Relaxed surfaces of AsS4Sc5 (C2/m)

Miller indices refer to the conventional cell with roughly a = 12.3 Å, b = 3.7 Å, c = 9.1 Å, beta = 119.5°. A slab's termination, or an adsorbate's site, needn't be the most stable one. Unless it was free, the lattice is the bulk crystal's, which may come from another functional.

A (31-2) slab (4 As, 16 S and 20 Sc atoms), relaxed in r2SCAN+rVV10:
40
Lattice="8.2976 0 0 -0.0095 8.3064 0 0 0 22.8194" pbc="T T F"
As 5.797 7.468 7.18
S 2.458 0.852 7.384
S 7.459 2.501 7.388
S 4.114 4.116 7.388
S 0.809 5.792 7.36
Sc 3.295 6.639 7.585
Sc 4.976 1.649 7.668
Sc 1.629 3.322 7.7
Sc 6.607 4.969 7.673
Sc 8.273 8.304 7.662
S 8.291 0.008 10.135
Sc 2.464 0.86 10.09
S 4.972 1.648 10.148
Sc 7.453 2.489 10.072
Sc 4.123 4.108 10.092
Sc 0.764 5.795 10.051
As 3.296 6.637 10.12
Sc 5.823 7.477 10.055
S 1.627 3.319 10.155
S 6.595 4.962 10.155
Sc 8.281 0.029 12.727
S 2.479 0.818 12.665
Sc 4.951 1.648 12.747
S 7.433 2.489 12.672
Sc 1.643 3.277 12.729
S 4.113 4.129 12.684
As 0.801 5.806 12.699
S 5.799 7.481 12.664
Sc 6.572 4.966 12.765
Sc 3.333 6.649 12.768
Sc 2.478 0.815 15.12
Sc 5.788 7.475 15.146
Sc 7.428 2.488 15.151
Sc 4.122 4.139 15.158
Sc 0.802 5.805 15.235
S 8.29 0.021 15.432
S 4.945 1.636 15.431
S 1.648 3.285 15.435
S 3.288 6.651 15.46
As 6.598 4.975 15.64

A (101) slab (4 As, 16 S and 20 Sc atoms), relaxed in r2SCAN+rVV10:
40
Lattice="3.7157 0 0 0 18.5209 0 0 0 22.8274" pbc="T T F"
As 1.858 1.875 7.248
S 1.858 9.257 7.341
S 1.858 5.621 7.424
S 1.858 12.913 7.354
S 1.858 16.623 7.357
Sc 0 0.005 7.626
Sc 0 14.77 7.614
Sc 0 3.735 7.672
Sc 0 7.453 7.715
Sc 0 11.065 7.685
Sc 1.858 9.237 10.037
S 0 0.03 10.114
Sc 1.858 1.859 10.067
Sc 1.858 5.564 10.129
S 0 11.078 10.145
Sc 1.858 12.898 10.104
As 0 14.811 10.134
Sc 1.858 16.721 10.094
S 0 3.714 10.159
S 0 7.389 10.166
S 1.858 1.833 12.668
S 1.858 5.517 12.713
Sc 0 7.347 12.733
As 1.858 9.257 12.693
Sc 0 11.17 12.723
S 1.858 12.99 12.683
S 1.858 16.679 12.661
Sc 0 18.504 12.698
Sc 0 3.688 12.761
Sc 0 14.83 12.79
Sc 1.858 13.003 15.143
Sc 1.858 16.615 15.112
Sc 1.858 1.812 15.156
Sc 1.858 5.542 15.201
Sc 1.858 9.298 15.214
S 0 18.447 15.403
S 0 7.445 15.47
S 0 11.155 15.474
S 0 14.81 15.487
As 0 3.672 15.579
